Relaxed structures: Fm-3m NaCl(100) on F-43m SiC(100)

5 cells of NaCl(100) on 8 of SiC(100), with [031] along [001]; the film is strained by −0.9% and −0.9% in the plane and +0.6% along its normal. The learned potential PET-MAD placed the film on the substrate, for up to three pairs of terminations. DFT then relaxed up to 6 Å on each side of the interface, with the rest of the substrate held and the rest of the film rigid, and the same atoms of each slab alone.

The interface (72 C, 35 Cl, 35 Na and 72 Si atoms), relaxed in r2SCAN+rVV10:
214
Lattice="6.1523 6.1523 0 -6.1523 6.1523 0 0 0 53.76" pbc="T T F"
Si 1.528 1.548 7.038
Si -1.548 4.625 7.038
Si 4.604 4.625 7.038
Si 1.528 7.701 7.038
C 1.538 2.413 8.681
C -1.538 3.746 8.677
C -1.538 5.489 8.681
C 4.614 5.489 8.681
C -4.614 6.822 8.677
C 1.538 6.822 8.677
C 1.538 8.565 8.681
C -1.538 9.898 8.677
Si 0 0.004 9.617
Si -3.076 3.081 9.617
Si -0.002 3.078 9.618
Si 3.076 3.081 9.617
Si -3.078 6.155 9.618
Si 0 6.157 9.617
Si 3.075 6.155 9.618
Si -0.002 9.231 9.618
C -0.082 1.541 10.723
C -3.158 4.617 10.723
C 0.082 4.617 10.722
C 2.994 4.617 10.723
C -2.994 7.693 10.722
C -0.082 7.693 10.723
C 3.158 7.693 10.722
C 0.082 10.769 10.722
Si 1.538 1.54 11.784
Si -1.539 4.617 11.784
Si 4.614 4.617 11.784
Si 1.538 7.693 11.784
Si -1.538 1.54 11.854
Si -4.615 4.616 11.854
Si 1.538 4.616 11.854
Si -1.538 7.692 11.854
C -1.538 3.093 12.904
C 1.538 3.063 12.904
C -1.539 6.139 12.904
C 4.614 6.139 12.904
C -4.615 6.169 12.904
C 1.538 6.169 12.904
C -1.538 9.245 12.904
C 1.538 9.216 12.904
Si 0 0 13.99
Si -3.076 3.076 13.99
Si 0 3.076 13.99
Si 3.076 3.076 13.99
Si -3.076 6.152 13.99
Si 0 6.152 13.99
Si 3.076 6.152 13.99
Si 0 9.229 13.99
C 0 1.538 15.077
C -3.076 4.614 15.077
C 0 4.614 15.077
C 3.076 4.614 15.077
C -3.076 7.69 15.077
C 0 7.69 15.077
C 3.076 7.69 15.077
C 0 10.767 15.077
Si -1.538 1.538 16.165
Si 1.538 1.538 16.165
Si -4.614 4.614 16.165
Si -1.538 4.614 16.165
Si 1.538 4.614 16.165
Si 4.614 4.614 16.165
Si -1.538 7.69 16.165
Si 1.538 7.69 16.165
C -1.538 3.076 17.253
C 1.538 3.076 17.253
C -4.614 6.152 17.253
C -1.538 6.152 17.253
C 1.538 6.152 17.253
C 4.614 6.152 17.253
C -1.538 9.229 17.253
C 1.538 9.229 17.253
Si 0 0 18.34
Si -3.076 3.076 18.34
Si 0 3.076 18.34
Si 3.076 3.076 18.34
Si -3.076 6.152 18.34
Si 0 6.152 18.34
Si 3.076 6.152 18.34
Si 0 9.229 18.34
C 0 1.538 19.428
C -3.076 4.614 19.428
C 0 4.614 19.428
C 3.076 4.614 19.428
C -3.076 7.69 19.428
C 0 7.69 19.428
C 3.076 7.69 19.428
C 0 10.767 19.428
Si -1.538 1.538 20.515
Si 1.538 1.538 20.515
Si -4.614 4.614 20.515
Si -1.538 4.614 20.515
Si 1.538 4.614 20.515
Si 4.614 4.614 20.515
Si -1.538 7.69 20.515
Si 1.538 7.69 20.515
C -1.523 3.093 21.613
C 1.528 3.068 21.607
C -1.554 6.136 21.613
C 1.545 6.136 21.593
C -4.604 6.161 21.607
C 4.611 6.16 21.598
C -1.534 9.221 21.597
C 1.532 9.245 21.593
Si 0.001 0.032 22.674
Si -3.081 3.122 22.669
Si 0.009 3.085 22.738
Si -3.086 6.143 22.738
Si 0.005 6.106 22.668
Si 3.075 6.141 22.69
Si -3.077 9.197 22.673
Si 0.001 9.24 22.69
C 3.094 4.535 23.749
C 0.023 7.616 23.698
C 3.053 7.764 23.7
C -0.018 10.846 23.75
C -0.01 1.522 23.823
C -3.067 7.707 23.822
C -3.107 4.592 23.856
C 0.032 4.636 23.856
Si -1.45 7.67 24.832
Si 1.537 7.69 24.802
Si 4.525 7.712 24.834
Si 1.538 1.538 24.942
Si 1.639 4.605 24.934
Si 4.614 4.614 24.87
Si 1.437 10.775 24.934
Si -1.538 4.614 24.952
C 2.27 6.199 25.795
C 3.945 6.154 25.756
C -0.869 9.226 25.756
C 0.805 9.18 25.795
C -1.617 3.032 26.008
C -1.46 6.199 26.007
C 1.574 3.086 26.054
C -4.65 6.142 26.053
Si -0.035 2.915 26.741
Si -3.042 6.313 26.741
Si 3.163 6.827 27.285
Si -0.092 8.541 27.282
Na 2.63 3.775 28.274
Na 0.43 11.593 28.255
Cl -0.043 2.331 28.842
Cl -3.037 6.885 28.845
Na -1.542 4.609 29.811
Cl -1.54 10.762 29.9
Cl 0.851 5.721 29.981
Cl 2.218 9.646 29.982
Na 3.2 7.065 30.116
Na -0.131 8.305 30.114
Cl -1.542 4.606 32.664
Na 0.957 5.761 32.73
Na 2.111 9.604 32.73
Na -1.542 10.759 32.696
Cl 2.174 3.333 32.766
Cl -5.259 5.88 32.768
Cl 3.408 7.121 32.769
Cl -0.34 8.244 32.768
Na -0.255 2.161 32.859
Na -2.83 7.051 32.859
Cl -0.312 2.145 35.56
Na 2.149 3.376 35.56
Na -1.542 4.606 35.56
Na -5.234 5.836 35.56
Cl 0.919 5.836 35.56
Cl -2.773 7.067 35.56
Na 3.38 7.067 35.56
Na -0.312 8.297 35.56
Cl 2.149 9.528 35.56
Cl -1.542 10.758 35.56
Na -0.312 2.145 38.352
Cl 2.149 3.376 38.352
Cl -1.542 4.606 38.352
Cl -5.234 5.836 38.352
Na 0.919 5.836 38.352
Na -2.773 7.067 38.352
Cl 3.38 7.067 38.352
Cl -0.312 8.297 38.352
Na 2.149 9.528 38.352
Na -1.542 10.758 38.352
Cl -0.312 2.145 41.143
Na 2.149 3.376 41.143
Na -1.542 4.606 41.143
Na -5.234 5.836 41.143
Cl 0.919 5.836 41.143
Cl -2.773 7.067 41.143
Na 3.38 7.067 41.143
Na -0.312 8.297 41.143
Cl 2.149 9.528 41.143
Cl -1.542 10.758 41.143
Cl 2.152 3.377 43.921
Cl -1.54 4.608 43.921
Cl -5.231 5.838 43.921
Cl 3.382 7.069 43.921
Cl -0.309 8.299 43.921
Na -0.302 2.152 43.952
Na 0.929 5.843 43.952
Na -2.763 7.074 43.952
Na 2.159 9.535 43.952
Na -1.532 10.765 43.952
Na 2.151 3.377 46.67
Na -1.54 4.608 46.67
Na -5.231 5.838 46.67
Na 3.382 7.069 46.67
Na -0.31 8.299 46.67
Cl -0.31 2.146 46.779
Cl 0.921 5.837 46.779
Cl -2.771 7.068 46.779
Cl 2.151 9.528 46.779
Cl -1.54 10.759 46.779

The strained slab of Fm-3m NaCl(100) alone (35 Cl and 35 Na atoms), relaxed in r2SCAN+rVV10:
70
Lattice="6.1523 6.1523 0 -6.1523 6.1523 0 0 0 30.24" pbc="T T F"
Cl -0.31 2.142 6.697
Cl 0.92 5.831 6.696
Cl -2.771 7.065 6.699
Cl 2.152 9.525 6.705
Cl -1.54 10.755 6.705
Na 2.152 3.373 6.806
Na -1.539 4.604 6.808
Na -5.229 5.838 6.811
Na 3.381 7.065 6.807
Na -0.309 8.29 6.809
Na -0.31 2.143 9.512
Cl 2.149 3.373 9.55
Cl -1.54 4.602 9.549
Cl -5.233 5.833 9.549
Na 0.923 5.833 9.514
Na -2.772 7.062 9.514
Cl 3.381 7.064 9.549
Cl -0.312 8.293 9.549
Na 2.153 9.527 9.506
Na -1.54 10.756 9.511
Cl -0.312 2.141 12.325
Na 2.149 3.372 12.325
Na -1.543 4.602 12.325
Na -5.234 5.833 12.325
Cl 0.918 5.833 12.325
Cl -2.773 7.063 12.325
Na 3.379 7.063 12.325
Na -0.312 8.293 12.325
Cl 2.149 9.524 12.325
Cl -1.543 10.754 12.325
Na -0.312 2.141 15.117
Cl 2.149 3.372 15.117
Cl -1.543 4.602 15.117
Cl -5.234 5.833 15.117
Na 0.918 5.833 15.117
Na -2.773 7.063 15.117
Cl 3.379 7.063 15.117
Cl -0.312 8.293 15.117
Na 2.149 9.524 15.117
Na -1.543 10.754 15.117
Cl -0.312 2.141 17.909
Na 2.149 3.372 17.909
Na -1.543 4.602 17.909
Na -5.234 5.833 17.909
Cl 0.918 5.833 17.909
Cl -2.773 7.063 17.909
Na 3.379 7.063 17.909
Na -0.312 8.293 17.909
Cl 2.149 9.524 17.909
Cl -1.543 10.754 17.909
Na -0.302 2.148 20.718
Cl 2.152 3.373 20.686
Cl -1.54 4.604 20.686
Cl -5.231 5.834 20.686
Na 0.928 5.839 20.718
Na -2.763 7.07 20.718
Cl 3.382 7.065 20.686
Cl -0.309 8.295 20.686
Na 2.159 9.531 20.718
Na -1.532 10.761 20.718
Na 2.151 3.374 23.435
Na -1.54 4.604 23.435
Na -5.232 5.835 23.435
Na 3.381 7.065 23.435
Na -0.31 8.296 23.435
Cl -0.31 2.142 23.544
Cl 0.92 5.833 23.544
Cl -2.771 7.064 23.544
Cl 2.151 9.525 23.544
Cl -1.54 10.755 23.544

The interface (72 C, 35 Cl, 35 Na and 72 Si atoms), relaxed in r2SCAN+rVV10:
214
Lattice="6.1523 6.1523 0 -6.1523 6.1523 0 0 0 53.76" pbc="T T F"
C -1.54 3.111 7.41
C -4.616 6.187 7.41
C 1.537 6.187 7.41
C -1.539 9.264 7.41
Si -2.813 3.08 8.569
Si -0.267 3.081 8.567
Si -5.89 6.156 8.569
Si -3.343 6.157 8.567
Si 0.263 6.156 8.569
Si 2.809 6.157 8.567
Si -2.814 9.232 8.569
Si -0.267 9.233 8.567
C -0.004 1.541 9.618
C -3.08 4.617 9.618
C 0.003 4.617 9.618
C 3.072 4.617 9.618
C -3.073 7.693 9.618
C -0.004 7.693 9.618
C 3.079 7.693 9.618
C 0.003 10.769 9.618
Si 1.538 1.551 10.716
Si -1.538 4.627 10.716
Si 1.539 4.606 10.718
Si 4.615 4.627 10.716
Si -1.538 7.682 10.718
Si 1.539 7.704 10.716
Si 4.615 7.682 10.718
Si 1.539 10.758 10.718
C -1.54 3.078 11.791
C 1.538 3.078 11.796
C -4.616 6.154 11.791
C -1.538 6.154 11.796
C 1.537 6.154 11.791
C 4.614 6.154 11.796
C -1.54 9.23 11.791
C 1.538 9.23 11.796
Si 0 0 12.888
Si -3.076 3.077 12.888
Si -0.002 3.076 12.887
Si 3.076 3.077 12.888
Si -3.078 6.153 12.887
Si 0 6.153 12.888
Si 3.074 6.153 12.887
Si -0.002 9.229 12.887
C 0 1.538 13.966
C -3.076 4.614 13.966
C 0 4.614 13.966
C 3.076 4.614 13.966
C -3.076 7.69 13.966
C 0 7.69 13.966
C 3.076 7.69 13.966
C 0 10.767 13.966
Si -1.538 1.538 15.054
Si 1.538 1.538 15.054
Si -4.614 4.614 15.054
Si -1.538 4.614 15.054
Si 1.538 4.614 15.054
Si 4.614 4.614 15.054
Si -1.538 7.69 15.054
Si 1.538 7.69 15.054
C -1.538 3.076 16.141
C 1.538 3.076 16.141
C -4.614 6.152 16.141
C -1.538 6.152 16.141
C 1.538 6.152 16.141
C 4.614 6.152 16.141
C -1.538 9.229 16.141
C 1.538 9.229 16.141
Si 0 0 17.229
Si -3.076 3.076 17.229
Si 0 3.076 17.229
Si 3.076 3.076 17.229
Si -3.076 6.152 17.229
Si 0 6.152 17.229
Si 3.076 6.152 17.229
Si 0 9.229 17.229
C 0 1.538 18.317
C -3.076 4.614 18.317
C 0 4.614 18.317
C 3.076 4.614 18.317
C -3.076 7.69 18.317
C 0 7.69 18.317
C 3.076 7.69 18.317
C 0 10.767 18.317
Si -1.538 1.538 19.404
Si 1.538 1.538 19.404
Si -4.614 4.614 19.404
Si -1.538 4.614 19.404
Si 1.538 4.614 19.404
Si 4.614 4.614 19.404
Si -1.538 7.69 19.404
Si 1.538 7.69 19.404
C -1.538 3.076 20.492
C 1.538 3.076 20.492
C -4.614 6.152 20.492
C -1.538 6.152 20.492
C 1.538 6.152 20.492
C 4.614 6.152 20.492
C -1.538 9.229 20.492
C 1.538 9.229 20.492
Si 0.004 0.006 21.585
Si 0.007 3.078 21.575
Si -0.004 6.149 21.573
Si -3.085 6.152 21.582
Si 3.084 6.151 21.581
Si -3.069 9.234 21.584
Si -0.005 9.223 21.583
Si 3.069 9.225 21.58
C 0.027 1.549 22.666
C -3.105 4.613 22.671
C 0.004 4.616 22.656
C 3.108 4.617 22.673
C -3.075 7.69 22.677
C -0.024 7.68 22.666
C 3.071 7.69 22.666
C 0 10.764 22.677
Si -1.516 1.564 23.734
Si -1.551 4.584 23.721
Si 1.563 4.637 23.737
Si 1.513 7.644 23.744
Si 1.56 1.581 23.781
Si -1.557 7.66 23.773
Si 1.507 10.736 23.783
Si -1.508 10.792 23.793
C -1.539 3.101 24.808
C 1.571 3.125 24.841
C 1.544 6.144 24.829
C 4.662 6.199 24.839
C -1.544 6.106 24.857
C -4.635 6.169 24.894
C -1.538 9.195 24.904
C 1.496 9.171 24.858
Si -3.083 5.821 25.815
Si -0.015 0.468 25.914
Si 3.072 3.498 25.903
Si -0.013 8.857 25.899
Si 3.094 8.957 25.891
Si 0.013 3.199 25.966
Si 0.027 5.873 25.963
Si 3.111 6.232 25.959
C -0.031 1.775 27.046
C -3.199 4.417 26.993
C 3.253 4.795 27.025
C -0.204 7.429 27.059
Cl 1.2 10.648 27.582
Na -2.152 2.319 28.608
Cl 0.908 7.484 28.553
Na -1.671 6.152 28.918
Na -1.1 9.919 29.075
Na 2.093 4.816 29.274
Na 0.602 1.464 29.455
Cl -0.429 4.002 29.739
Cl -3.027 8.29 29.667
Cl 4.456 6.209 29.843
Cl -0.417 9.83 32.169
Cl 0.764 1.229 32.377
Na -0.498 3.717 32.407
Cl 1.991 4.944 32.355
Cl -1.705 6.182 32.399
Na 0.759 7.38 32.439
Na -2.922 8.627 32.375
Cl 3.166 8.663 32.36
Na -4.147 4.947 32.48
Na 4.437 6.188 32.454
Na 0.757 1.252 35.182
Cl -0.474 3.713 35.182
Cl -4.165 4.944 35.182
Na 1.987 4.944 35.182
Na -1.704 6.174 35.182
Cl 4.448 6.174 35.182
Cl 0.757 7.405 35.182
Cl -2.935 8.635 35.182
Na 3.218 8.635 35.182
Na -0.474 9.866 35.182
Cl 0.757 1.252 37.974
Na -0.474 3.713 37.974
Na -4.165 4.944 37.974
Cl 1.987 4.944 37.974
Cl -1.704 6.174 37.974
Na 4.448 6.174 37.974
Na 0.757 7.405 37.974
Na -2.935 8.635 37.974
Cl 3.218 8.635 37.974
Cl -0.474 9.866 37.974
Na 0.757 1.252 40.766
Cl -0.474 3.713 40.766
Cl -4.165 4.944 40.766
Na 1.987 4.944 40.766
Na -1.704 6.174 40.766
Cl 4.448 6.174 40.766
Cl 0.757 7.405 40.766
Cl -2.935 8.635 40.766
Na 3.218 8.635 40.766
Na -0.474 9.866 40.766
Cl 0.76 1.254 43.543
Cl 1.99 4.946 43.543
Cl -1.701 6.176 43.543
Cl 3.221 8.637 43.543
Cl -0.471 9.867 43.543
Na -0.464 3.72 43.574
Na -4.155 4.951 43.574
Na 4.458 6.181 43.574
Na 0.767 7.412 43.574
Na -2.925 8.642 43.574
Na 0.759 1.255 46.292
Na 1.99 4.946 46.292
Na -1.702 6.176 46.292
Na 3.22 8.637 46.292
Na -0.471 9.868 46.292
Cl -0.472 3.714 46.401
Cl -4.163 4.944 46.401
Cl 4.45 6.175 46.401
Cl 0.759 7.405 46.401
Cl -2.933 8.636 46.401
